Relaxed point defects in InAl3O6 (R3)

Each is one defect in a periodic cell, named by the atoms that it adds and removes. Nearby atoms may have rearranged, and its site needn't be the most stable one. Unless it was free, the lattice is the bulk crystal's, which may come from another functional.

One interstitial H atom (Al21HIn7O42), relaxed in r2SCAN with the lattice free:
71
Lattice="4.9672 5.7387 4.4701 7.4397 -1.4627 -4.4217 -2.5213 7.1918 -4.4518" pbc="T T T"
O 3.382 6.05 -7.762
O 5.442 4.181 -7.748
O 6.015 6.94 -7.747
Al 4.946 5.724 -6.831
O 6.675 2.808 -5.609
O 4.1 4.39 -5.612
O 1.565 5.697 -5.601
O 6.526 5.672 -5.612
O 4.203 7.132 -5.626
O 6.588 8.689 -5.612
Al 4.935 8.616 -4.758
Al 7.436 4.276 -4.711
Al 2.509 4.404 -4.647
In -0.033 5.76 -3.968
In 7.453 1.404 -3.931
In 4.989 5.746 -3.947
In 7.425 10.045 -3.949
O 5.47 1.314 -3.313
O 3.371 3.216 -3.308
O 8.351 3.16 -3.294
O 1.055 4.121 -3.289
O 6.04 4.074 -3.302
O 7.973 5.602 -3.307
O 3.01 5.658 -3.295
O 0.874 7.506 -3.313
O 5.858 7.499 -3.253
O 3.5 8.39 -3.348
O 5.445 9.935 -3.312
O 8.451 8.384 -3.221
Al 9.94 2.845 -2.374
Al -0.02 2.896 -2.371
Al 4.97 2.868 -2.39
Al 7.453 7.077 -2.374
Al 2.442 7.179 -2.392
Al 4.935 11.459 -2.364
Al 4.841 8.627 -2.08
Al 4.996 -0.031 -1.975
Al 2.484 4.312 -1.951
Al 7.461 4.276 -1.974
Al -0.015 8.627 -1.99
Al 9.898 8.596 -1.939
O 1.751 -0.032 -1.207
O 4.128 1.516 -1.204
O 1.583 2.826 -1.178
O 6.551 2.807 -1.181
O 9.197 4.242 -1.174
O 4.229 4.274 -1.176
O 1.648 5.838 -1.18
O 6.631 5.833 -1.169
O 11.591 5.805 -1.168
O 4.052 7.148 -1.191
O 1.711 8.586 -1.171
O 4.09 10.142 -1.194
O 1.557 11.445 -1.18
O 8.991 7.107 -1.132
O 6.519 8.651 -1.045
Al 2.493 1.436 -0.273
Al 9.954 5.7 -0.263
Al 4.986 5.754 -0.283
H 5.989 8.391 -0.256
Al 2.456 10.058 -0.268
In 4.977 2.891 0.478
In 2.502 7.177 0.475
In 7.57 7.082 0.681
O 3.019 2.77 1.134
O 5.888 4.646 1.143
O 3.583 5.532 1.134
O 5.505 7.141 1.086
O 3.355 8.944 1.149
O 8.585 5.401 1.167
Al 4.979 5.737 2.467
